Relaxed structures from a DFT study of Rh on Ru's site in Ru (P63/mmc)

They can include metastable forms and reference structures, such as a clean host or a free molecule. Learned potentials proposed many of the starting structures, and made any amorphous part.

A periodic cell (RhRu215), relaxed in r2SCAN:
216
Lattice="12.1703 -7.0265 0 0 -14.0531 0 0 0 -17.0541" pbc="T T T"
Ru 8.112 -17.175 -15.988
Ru 10.818 -17.169 -15.988
Ru 4.057 -14.834 -15.988
Ru 6.762 -14.833 -15.988
Ru 9.469 -14.838 -15.988
Rh 0 -12.492 -15.988
Ru 2.711 -12.495 -15.988
Ru 5.404 -12.492 -15.988
Ru 8.114 -12.492 -15.988
Ru 10.817 -12.491 -15.988
Ru 6.761 -10.151 -15.988
Ru 1.353 -10.143 -15.988
Ru 4.058 -10.149 -15.988
Ru 9.468 -10.145 -15.988
Ru 0 -7.806 -15.988
Ru 2.702 -7.812 -15.988
Ru 5.408 -7.806 -15.988
Ru 8.113 -7.808 -15.988
Ru 10.812 -7.811 -15.988
Ru 1.353 -5.465 -15.988
Ru 4.057 -5.465 -15.988
Ru 6.767 -5.465 -15.988
Ru 9.46 -5.468 -15.988
Ru 0 -3.125 -15.988
Ru 2.702 -3.118 -15.988
Ru 5.409 -3.124 -15.988
Ru 1.358 -0.784 -15.988
Ru 9.466 -17.957 -13.857
Ru 5.411 -15.615 -13.857
Ru 8.114 -15.615 -13.856
Ru 10.818 -15.613 -13.856
Ru 4.058 -13.273 -13.856
Ru 6.76 -13.272 -13.857
Ru 9.466 -13.273 -13.857
Ru 2.705 -10.93 -13.857
Ru 5.409 -10.93 -13.856
Ru 8.115 -10.93 -13.857
Ru 10.818 -10.93 -13.856
Ru 1.352 -8.587 -13.856
Ru 4.057 -8.588 -13.856
Ru 6.76 -8.589 -13.857
Ru 9.465 -8.588 -13.856
Ru 0 -6.244 -13.857
Ru 2.705 -6.247 -13.857
Ru 5.41 -6.245 -13.857
Ru 8.113 -6.246 -13.856
Ru 1.352 -3.903 -13.856
Ru 4.056 -3.903 -13.857
Ru 6.761 -3.904 -13.856
Ru 0 -1.561 -13.857
Ru 2.706 -1.562 -13.856
Ru 1.355 -13.274 -13.845
Ru 0 -10.927 -13.845
Ru 10.816 -6.247 -13.845
Ru 8.114 -17.176 -11.725
Ru 10.819 -17.175 -11.725
Ru 4.057 -14.834 -11.725
Ru 6.762 -14.833 -11.725
Ru 9.466 -14.834 -11.725
Ru 0 -12.492 -11.721
Ru 2.705 -12.493 -11.725
Ru 5.409 -12.492 -11.725
Ru 8.114 -12.492 -11.725
Ru 10.818 -12.491 -11.725
Ru 1.352 -10.148 -11.725
Ru 4.056 -10.15 -11.725
Ru 6.761 -10.15 -11.725
Ru 9.466 -10.149 -11.725
Ru 0 -7.807 -11.725
Ru 2.704 -7.807 -11.725
Ru 5.409 -7.807 -11.725
Ru 8.113 -7.808 -11.725
Ru 10.816 -7.807 -11.725
Ru 1.353 -5.465 -11.725
Ru 4.057 -5.465 -11.725
Ru 6.761 -5.465 -11.725
Ru 9.465 -5.466 -11.725
Ru 0 -3.123 -11.725
Ru 2.705 -3.123 -11.725
Ru 5.409 -3.123 -11.725
Ru 1.354 -0.781 -11.725
Ru 9.466 -17.957 -9.594
Ru 5.409 -15.615 -9.593
Ru 8.114 -15.615 -9.593
Ru 10.818 -15.614 -9.593
Ru 1.353 -13.273 -9.593
Ru 4.057 -13.272 -9.593
Ru 6.761 -13.273 -9.593
Ru 9.466 -13.272 -9.593
Ru 0 -10.93 -9.593
Ru 2.705 -10.93 -9.594
Ru 5.409 -10.93 -9.593
Ru 8.113 -10.93 -9.593
Ru 10.818 -10.93 -9.593
Ru 1.352 -8.588 -9.593
Ru 4.057 -8.588 -9.593
Ru 6.761 -8.588 -9.593
Ru 9.466 -8.588 -9.593
Ru 0 -6.246 -9.593
Ru 2.704 -6.246 -9.593
Ru 5.409 -6.246 -9.593
Ru 8.113 -6.246 -9.593
Ru 10.818 -6.246 -9.593
Ru 1.352 -3.903 -9.593
Ru 4.057 -3.904 -9.593
Ru 6.762 -3.904 -9.593
Ru 0 -1.562 -9.594
Ru 2.704 -1.562 -9.593
Ru 8.114 -17.176 -7.461
Ru 10.819 -17.176 -7.461
Ru 4.057 -14.834 -7.461
Ru 6.761 -14.834 -7.461
Ru 9.466 -14.834 -7.461
Ru 0 -12.492 -7.461
Ru 2.704 -12.492 -7.461
Ru 5.409 -12.491 -7.461
Ru 8.114 -12.492 -7.461
Ru 10.818 -12.491 -7.461
Ru 1.352 -10.149 -7.461
Ru 4.056 -10.15 -7.461
Ru 6.761 -10.149 -7.461
Ru 9.466 -10.149 -7.461
Ru 0 -7.807 -7.461
Ru 2.705 -7.807 -7.461
Ru 5.409 -7.808 -7.461
Ru 8.113 -7.807 -7.461
Ru 10.818 -7.807 -7.461
Ru 1.352 -5.465 -7.461
Ru 4.057 -5.465 -7.461
Ru 6.761 -5.465 -7.461
Ru 9.466 -5.466 -7.461
Ru 0 -3.122 -7.461
Ru 2.704 -3.123 -7.461
Ru 5.409 -3.123 -7.461
Ru 1.353 -0.78 -7.461
Ru 9.466 -17.957 -5.328
Ru 5.409 -15.615 -5.33
Ru 8.114 -15.615 -5.329
Ru 10.818 -15.614 -5.329
Ru 1.353 -13.273 -5.33
Ru 4.057 -13.272 -5.329
Ru 6.761 -13.273 -5.33
Ru 9.466 -13.272 -5.33
Ru 0 -10.93 -5.33
Ru 2.705 -10.93 -5.328
Ru 5.409 -10.93 -5.329
Ru 8.113 -10.93 -5.33
Ru 10.818 -10.93 -5.329
Ru 1.352 -8.588 -5.329
Ru 4.057 -8.588 -5.329
Ru 6.761 -8.588 -5.33
Ru 9.466 -8.588 -5.329
Ru 0 -6.246 -5.33
Ru 2.704 -6.246 -5.33
Ru 5.409 -6.246 -5.33
Ru 8.113 -6.246 -5.329
Ru 10.818 -6.246 -5.33
Ru 1.352 -3.903 -5.329
Ru 4.057 -3.904 -5.33
Ru 6.762 -3.904 -5.329
Ru 0 -1.562 -5.328
Ru 2.704 -1.562 -5.329
Ru 8.114 -17.176 -3.197
Ru 10.819 -17.175 -3.198
Ru 4.057 -14.834 -3.197
Ru 6.762 -14.833 -3.198
Ru 9.466 -14.834 -3.198
Ru 0 -12.492 -3.201
Ru 2.705 -12.493 -3.198
Ru 5.409 -12.492 -3.198
Ru 8.114 -12.492 -3.198
Ru 10.818 -12.491 -3.198
Ru 1.352 -10.148 -3.198
Ru 4.056 -10.15 -3.197
Ru 6.761 -10.15 -3.198
Ru 9.466 -10.149 -3.198
Ru 0 -7.807 -3.197
Ru 2.704 -7.807 -3.198
Ru 5.409 -7.807 -3.198
Ru 8.113 -7.808 -3.197
Ru 10.816 -7.807 -3.198
Ru 1.353 -5.465 -3.198
Ru 4.057 -5.465 -3.198
Ru 6.761 -5.465 -3.198
Ru 9.465 -5.466 -3.198
Ru 0 -3.123 -3.197
Ru 2.705 -3.123 -3.198
Ru 5.409 -3.123 -3.198
Ru 1.354 -0.781 -3.198
Ru 9.466 -17.957 -1.065
Ru 5.411 -15.615 -1.066
Ru 8.114 -15.615 -1.067
Ru 10.818 -15.613 -1.067
Ru 1.355 -13.274 -1.078
Ru 4.058 -13.273 -1.067
Ru 6.76 -13.272 -1.065
Ru 9.466 -13.273 -1.065
Ru 0 -10.927 -1.078
Ru 2.705 -10.93 -1.065
Ru 5.409 -10.93 -1.067
Ru 8.115 -10.93 -1.065
Ru 10.818 -10.93 -1.067
Ru 1.352 -8.587 -1.067
Ru 4.057 -8.588 -1.067
Ru 6.76 -8.589 -1.066
Ru 9.465 -8.588 -1.067
Ru 0 -6.244 -1.066
Ru 2.705 -6.247 -1.065
Ru 5.41 -6.245 -1.065
Ru 8.113 -6.246 -1.067
Ru 10.816 -6.247 -1.078
Ru 1.352 -3.903 -1.067
Ru 4.056 -3.903 -1.065
Ru 6.761 -3.904 -1.067
Ru 0 -1.561 -1.065
Ru 2.706 -1.562 -1.067
